Relaxed surfaces of VNi3 (P63/mmc)

Miller indices refer to the conventional cell with roughly a = 4.9 Å, c = 4.1 Å. A slab's termination, or an adsorbate's site, needn't be the most stable one. Unless it was free, the lattice is the bulk crystal's, which may come from another functional.

A (0001) slab (18 Ni and 6 V atoms), relaxed in RPBE:
24
Lattice="5.04 0 0 -2.52 4.3648 0 0 0 25.0451" pbc="T T F"
Ni 1.279 0.738 7.333
Ni 3.761 0.738 7.333
Ni 2.52 2.888 7.333
V 0 2.91 7.392
V 2.52 1.455 9.33
Ni 0 1.451 9.402
Ni -1.264 3.639 9.402
Ni 1.264 3.639 9.402
Ni 1.261 0.728 11.477
Ni 3.779 0.728 11.477
V 0 2.91 11.479
Ni 2.52 2.909 11.477
Ni 0 1.456 13.568
V 2.52 1.455 13.566
Ni -1.259 3.637 13.568
Ni 1.259 3.637 13.568
Ni 1.256 0.725 15.644
Ni 3.784 0.725 15.644
Ni 2.52 2.914 15.644
V 0 2.91 15.715
Ni 0 1.477 17.712
V 2.52 1.455 17.653
Ni -1.241 3.626 17.712
Ni 1.241 3.626 17.712

A (0001) slab with C added as an adsorbate (1 C, 54 Ni and 18 V atoms, net moment 4.9 μB), relaxed in RPBE with the first 36 atoms held:
73
Lattice="0 8.7296 0 -7.5601 4.3648 0 0 0 25.0451" pbc="T T F"
Ni -1.279 0.738 6.083
V -5.04 2.91 6.142
Ni -2.52 2.888 6.083
V 0 2.91 6.142
Ni -6.281 5.103 6.083
Ni -3.799 5.103 6.083
Ni -1.241 5.103 6.083
Ni -5.04 7.253 6.083
V -2.52 7.275 6.142
Ni 0 7.253 6.083
Ni -6.319 9.468 6.083
Ni -3.761 9.468 6.083
V -2.52 1.455 8.08
V -5.04 5.82 8.08
V 0 5.82 8.08
Ni 0 1.451 8.152
Ni -6.304 3.639 8.152
Ni -3.776 3.639 8.152
Ni -1.264 3.639 8.152
Ni -2.52 5.815 8.152
Ni -6.296 8.004 8.152
Ni -3.784 8.004 8.152
Ni -1.256 8.004 8.152
Ni -5.04 10.18 8.152
Ni -1.261 0.728 10.227
V -5.04 2.91 10.229
Ni -2.52 2.909 10.227
V 0 2.91 10.229
Ni -6.299 5.093 10.227
Ni -3.781 5.093 10.227
Ni -1.259 5.093 10.227
Ni -5.04 7.274 10.227
V -2.52 7.275 10.229
Ni 0 7.274 10.227
Ni -6.301 9.458 10.227
Ni -3.779 9.458 10.227
V -2.518 1.458 12.307
Ni -6.298 3.637 12.32
Ni -3.782 3.637 12.32
Ni -1.261 3.637 12.32
Ni -7.557 5.82 12.32
V -5.04 5.822 12.334
Ni -2.523 5.82 12.32
V -0.002 5.823 12.307
Ni -6.303 8.002 12.309
Ni -3.777 8.002 12.309
Ni -1.259 8.002 12.32
Ni -5.04 10.187 12.312
Ni -1.249 0.729 14.398
Ni -2.529 2.921 14.401
Ni -6.286 5.093 14.42
Ni -3.794 5.093 14.42
Ni -1.271 5.094 14.398
Ni -5.04 7.284 14.372
Ni -6.304 9.457 14.38
Ni -3.776 9.457 14.38
V -5.04 11.625 14.426
Ni -7.551 11.651 14.401
V -7.559 7.267 14.464
V -2.521 7.267 14.464
Ni -1.241 3.633 16.45
V -0.005 5.816 16.386
Ni -1.279 7.997 16.45
Ni -5.04 10.164 16.434
V -2.515 10.181 16.386
Ni -0.008 1.492 16.466
Ni -3.744 3.576 16.532
Ni -2.512 5.857 16.466
Ni -6.332 8.029 16.456
Ni -3.748 8.029 16.456
Ni -6.336 12.305 16.532
V -5.04 5.921 16.567
C -5.04 4.338 17.556

A (0001) slab with C added as an adsorbate (1 C, 54 Ni and 18 V atoms, net moment 1.7 μB), relaxed in RPBE with the first 36 atoms held:
73
Lattice="0 8.7296 0 -7.5601 4.3648 0 0 0 25.0451" pbc="T T F"
Ni -1.279 0.738 6.083
V -5.04 2.91 6.142
Ni -2.52 2.888 6.083
V 0 2.91 6.142
Ni -6.281 5.103 6.083
Ni -3.799 5.103 6.083
Ni -1.241 5.103 6.083
Ni -5.04 7.253 6.083
V -2.52 7.275 6.142
Ni 0 7.253 6.083
Ni -6.319 9.468 6.083
Ni -3.761 9.468 6.083
V -2.52 1.455 8.08
V -5.04 5.82 8.08
V 0 5.82 8.08
Ni 0 1.451 8.152
Ni -6.304 3.639 8.152
Ni -3.776 3.639 8.152
Ni -1.264 3.639 8.152
Ni -2.52 5.815 8.152
Ni -6.296 8.004 8.152
Ni -3.784 8.004 8.152
Ni -1.256 8.004 8.152
Ni -5.04 10.18 8.152
Ni -1.261 0.728 10.227
V -5.04 2.91 10.229
Ni -2.52 2.909 10.227
V 0 2.91 10.229
Ni -6.299 5.093 10.227
Ni -3.781 5.093 10.227
Ni -1.259 5.093 10.227
Ni -5.04 7.274 10.227
V -2.52 7.275 10.229
Ni 0 7.274 10.227
Ni -6.301 9.458 10.227
Ni -3.779 9.458 10.227
V -2.515 1.452 12.33
Ni -0.001 1.454 12.324
Ni -6.299 3.637 12.336
Ni -3.78 3.635 12.31
Ni -1.259 3.636 12.308
V -5.042 5.819 12.311
Ni -2.519 5.822 12.313
V -0.001 5.821 12.311
Ni -6.301 8 12.313
Ni -3.779 8.002 12.308
Ni -1.26 8.003 12.324
Ni -5.038 10.186 12.31
Ni -1.277 0.737 14.42
Ni -2.519 2.914 14.39
V -0.001 2.911 14.446
Ni -6.312 5.102 14.414
Ni -3.78 5.09 14.379
Ni -1.258 5.082 14.381
Ni -5.03 7.278 14.381
V -2.521 7.275 14.446
Ni -0.014 7.28 14.414
Ni -6.298 9.459 14.379
Ni -3.783 9.454 14.39
V -5.029 2.904 14.466
Ni -6.246 3.606 16.45
Ni -1.225 3.642 16.445
V -4.996 5.826 16.407
Ni -2.496 5.827 16.433
Ni -6.294 7.978 16.433
Ni -3.767 7.97 16.445
V -7.543 10.143 16.407
V -2.642 1.525 16.503
Ni -3.798 3.657 16.465
Ni -7.467 5.814 16.549
Ni -1.208 7.924 16.549
Ni -5.066 10.19 16.465
C -1.271 0.734 17.505

A (0001) slab with C added as an adsorbate (1 C, 54 Ni and 18 V atoms, net moment 1.7 μB), relaxed in RPBE with the first 36 atoms held:
73
Lattice="0 8.7296 0 -7.5601 4.3648 0 0 0 25.0451" pbc="T T F"
Ni -1.279 0.738 6.083
V -5.04 2.91 6.142
Ni -2.52 2.888 6.083
V 0 2.91 6.142
Ni -6.281 5.103 6.083
Ni -3.799 5.103 6.083
Ni -1.241 5.103 6.083
Ni -5.04 7.253 6.083
V -2.52 7.275 6.142
Ni 0 7.253 6.083
Ni -6.319 9.468 6.083
Ni -3.761 9.468 6.083
V -2.52 1.455 8.08
V -5.04 5.82 8.08
V 0 5.82 8.08
Ni 0 1.451 8.152
Ni -6.304 3.639 8.152
Ni -3.776 3.639 8.152
Ni -1.264 3.639 8.152
Ni -2.52 5.815 8.152
Ni -6.296 8.004 8.152
Ni -3.784 8.004 8.152
Ni -1.256 8.004 8.152
Ni -5.04 10.18 8.152
Ni -1.261 0.728 10.227
V -5.04 2.91 10.229
Ni -2.52 2.909 10.227
V 0 2.91 10.229
Ni -6.299 5.093 10.227
Ni -3.781 5.093 10.227
Ni -1.259 5.093 10.227
Ni -5.04 7.274 10.227
V -2.52 7.275 10.229
Ni 0 7.274 10.227
Ni -6.301 9.458 10.227
Ni -3.779 9.458 10.227
V -2.518 1.454 12.315
Ni -6.297 3.636 12.32
Ni -3.783 3.636 12.32
Ni -1.261 3.633 12.323
Ni -7.556 5.821 12.323
V -5.04 5.822 12.315
Ni -2.524 5.821 12.323
V -0.002 5.818 12.315
Ni -6.304 8.005 12.323
Ni -3.777 8.005 12.323
Ni -1.259 7.998 12.323
Ni -5.04 10.187 12.32
Ni -1.257 0.726 14.402
V -5.04 2.91 14.36
Ni -2.531 2.906 14.424
Ni -6.291 5.085 14.424
Ni -3.789 5.085 14.424
Ni -1.263 5.09 14.402
Ni -5.04 7.278 14.402
Ni -6.298 9.469 14.424
Ni -3.782 9.469 14.424
Ni -7.549 11.636 14.424
V 0 2.91 14.464
V -2.52 7.275 14.464
V -2.471 1.427 16.45
V -0.049 5.791 16.45
V -5.04 5.876 16.45
Ni -0.008 1.479 16.476
Ni -1.235 3.632 16.476
Ni -6.354 3.669 16.532
Ni -3.726 3.669 16.532
Ni -2.512 5.844 16.476
Ni -6.317 7.983 16.476
Ni -3.763 7.983 16.476
Ni -1.285 7.997 16.476
Ni -5.04 10.122 16.532
C -5.04 2.91 17.484

A (0001) slab with O added as an adsorbate (54 Ni, 1 O and 18 V atoms, net moment 2.4 μB), relaxed in RPBE with the first 36 atoms held:
73
Lattice="0 8.7296 0 -7.5601 4.3648 0 0 0 25.0451" pbc="T T F"
Ni -1.279 0.738 6.083
V -5.04 2.91 6.142
Ni -2.52 2.888 6.083
V 0 2.91 6.142
Ni -6.281 5.103 6.083
Ni -3.799 5.103 6.083
Ni -1.241 5.103 6.083
Ni -5.04 7.253 6.083
V -2.52 7.275 6.142
Ni 0 7.253 6.083
Ni -6.319 9.468 6.083
Ni -3.761 9.468 6.083
V -2.52 1.455 8.08
V -5.04 5.82 8.08
V 0 5.82 8.08
Ni 0 1.451 8.152
Ni -6.304 3.639 8.152
Ni -3.776 3.639 8.152
Ni -1.264 3.639 8.152
Ni -2.52 5.815 8.152
Ni -6.296 8.004 8.152
Ni -3.784 8.004 8.152
Ni -1.256 8.004 8.152
Ni -5.04 10.18 8.152
Ni -1.261 0.728 10.227
V -5.04 2.91 10.229
Ni -2.52 2.909 10.227
V 0 2.91 10.229
Ni -6.299 5.093 10.227
Ni -3.781 5.093 10.227
Ni -1.259 5.093 10.227
Ni -5.04 7.274 10.227
V -2.52 7.275 10.229
Ni 0 7.274 10.227
Ni -6.301 9.458 10.227
Ni -3.779 9.458 10.227
V -2.518 1.454 12.331
Ni -6.294 3.634 12.315
Ni -3.782 3.632 12.327
Ni -1.265 3.633 12.32
Ni -7.556 5.823 12.303
V -5.033 5.819 12.306
Ni -2.525 5.819 12.325
Ni -6.302 8.007 12.325
Ni -3.778 8.008 12.32
Ni -1.261 7.997 12.303
V -7.556 10.178 12.306
Ni -5.037 10.189 12.327
Ni -1.243 0.718 14.355
Ni -2.527 2.895 14.424
Ni -6.306 5.1 14.372
Ni -3.779 5.067 14.417
Ni -1.268 5.081 14.386
Ni -5.035 7.287 14.386
Ni -0.009 7.276 14.372
Ni -6.278 9.469 14.417
Ni -3.771 9.471 14.424
V -5.064 2.924 14.464
V -0.009 2.91 14.451
V -2.525 7.282 14.451
Ni -0.008 1.484 16.445
Ni -6.346 3.664 16.438
Ni -1.2 3.655 16.441
V -5.052 5.801 16.364
Ni -2.506 5.839 16.442
Ni -3.765 7.942 16.441
Ni -6.31 7.98 16.442
Ni -1.289 7.994 16.445
V -7.55 10.204 16.364
V -2.491 1.438 16.52
Ni -3.832 3.675 16.555
Ni -5.099 10.211 16.555
O -3.614 2.087 17.712

A (0001) slab with O added as an adsorbate (54 Ni, 1 O and 18 V atoms, net moment 5.1 μB), relaxed in RPBE with the first 36 atoms held:
73
Lattice="0 8.7296 0 -7.5601 4.3648 0 0 0 25.0451" pbc="T T F"
Ni -1.279 0.738 6.083
V -5.04 2.91 6.142
Ni -2.52 2.888 6.083
V 0 2.91 6.142
Ni -6.281 5.103 6.083
Ni -3.799 5.103 6.083
Ni -1.241 5.103 6.083
Ni -5.04 7.253 6.083
V -2.52 7.275 6.142
Ni 0 7.253 6.083
Ni -6.319 9.468 6.083
Ni -3.761 9.468 6.083
V -2.52 1.455 8.08
V -5.04 5.82 8.08
V 0 5.82 8.08
Ni 0 1.451 8.152
Ni -6.304 3.639 8.152
Ni -3.776 3.639 8.152
Ni -1.264 3.639 8.152
Ni -2.52 5.815 8.152
Ni -6.296 8.004 8.152
Ni -3.784 8.004 8.152
Ni -1.256 8.004 8.152
Ni -5.04 10.18 8.152
Ni -1.261 0.728 10.227
V -5.04 2.91 10.229
Ni -2.52 2.909 10.227
V 0 2.91 10.229
Ni -6.299 5.093 10.227
Ni -3.781 5.093 10.227
Ni -1.259 5.093 10.227
Ni -5.04 7.274 10.227
V -2.52 7.275 10.229
Ni 0 7.274 10.227
Ni -6.301 9.458 10.227
Ni -3.779 9.458 10.227
V -2.517 1.453 12.325
Ni -0.003 1.454 12.323
Ni -6.299 3.637 12.326
Ni -3.778 3.635 12.314
Ni -1.259 3.635 12.309
V -5.045 5.817 12.306
Ni -2.523 5.823 12.313
V 0 5.825 12.306
Ni -6.304 8.003 12.313
Ni -3.777 8.003 12.309
Ni -1.26 8.005 12.323
Ni -5.037 10.184 12.314
Ni -1.282 0.74 14.415
Ni -2.515 2.917 14.384
Ni -6.323 5.093 14.41
Ni -3.779 5.083 14.379
Ni -1.259 5.088 14.362
Ni -5.036 7.275 14.362
Ni -0.012 7.295 14.41
Ni -3.784 9.449 14.384
Ni -6.292 9.461 14.379
V -5.024 2.9 14.459
V -7.541 7.26 14.479
V -2.498 7.265 14.479
Ni -6.241 3.603 16.444
Ni -1.228 3.672 16.43
V -5.06 5.84 16.356
Ni -2.537 5.822 16.446
V -0.027 5.827 16.356
Ni -6.311 8.015 16.446
Ni -3.794 7.957 16.43
V -2.568 1.483 16.503
Ni -3.793 3.632 16.454
Ni -5.042 10.198 16.454
Ni -7.478 5.851 16.575
Ni -1.246 7.915 16.575
O -1.453 0.839 17.677

A (0001) slab with O added as an adsorbate (54 Ni, 1 O and 18 V atoms, net moment 2.1 μB), relaxed in RPBE with the first 36 atoms held:
73
Lattice="0 8.7296 0 -7.5601 4.3648 0 0 0 25.0451" pbc="T T F"
Ni -1.279 0.738 6.083
V -5.04 2.91 6.142
Ni -2.52 2.888 6.083
V 0 2.91 6.142
Ni -6.281 5.103 6.083
Ni -3.799 5.103 6.083
Ni -1.241 5.103 6.083
Ni -5.04 7.253 6.083
V -2.52 7.275 6.142
Ni 0 7.253 6.083
Ni -6.319 9.468 6.083
Ni -3.761 9.468 6.083
V -2.52 1.455 8.08
V -5.04 5.82 8.08
V 0 5.82 8.08
Ni 0 1.451 8.152
Ni -6.304 3.639 8.152
Ni -3.776 3.639 8.152
Ni -1.264 3.639 8.152
Ni -2.52 5.815 8.152
Ni -6.296 8.004 8.152
Ni -3.784 8.004 8.152
Ni -1.256 8.004 8.152
Ni -5.04 10.18 8.152
Ni -1.261 0.728 10.227
V -5.04 2.91 10.229
Ni -2.52 2.909 10.227
V 0 2.91 10.229
Ni -6.299 5.093 10.227
Ni -3.781 5.093 10.227
Ni -1.259 5.093 10.227
Ni -5.04 7.274 10.227
V -2.52 7.275 10.229
Ni 0 7.274 10.227
Ni -6.301 9.458 10.227
Ni -3.779 9.458 10.227
V -2.52 1.455 12.308
Ni -6.302 3.642 12.317
Ni -3.778 3.642 12.317
Ni -1.257 3.636 12.308
Ni -7.557 5.816 12.317
V -5.04 5.82 12.344
Ni -2.523 5.816 12.317
V 0 5.82 12.308
Ni -6.296 8.001 12.317
Ni -3.785 8.001 12.317
Ni -1.263 8.001 12.308
Ni -5.04 10.188 12.308
Ni -1.254 0.726 14.377
V -5.04 2.909 14.442
Ni -2.521 2.916 14.377
V -0.001 2.91 14.442
Ni -6.303 5.091 14.39
Ni -3.777 5.091 14.39
Ni -1.266 5.091 14.377
Ni -5.04 7.278 14.391
V -2.519 7.275 14.442
Ni -6.296 9.453 14.378
Ni -3.784 9.453 14.378
Ni -7.559 11.645 14.377
V -2.52 1.455 16.372
Ni -0.004 1.488 16.427
Ni -3.806 3.618 16.426
Ni -1.246 3.629 16.427
V 0 5.82 16.372
Ni -2.516 5.853 16.427
Ni -6.33 7.99 16.427
Ni -3.75 7.99 16.427
Ni -1.274 7.994 16.427
Ni -5.04 10.202 16.427
Ni -6.274 12.348 16.426
V -5.04 5.821 16.931
O -5.04 5.824 18.529
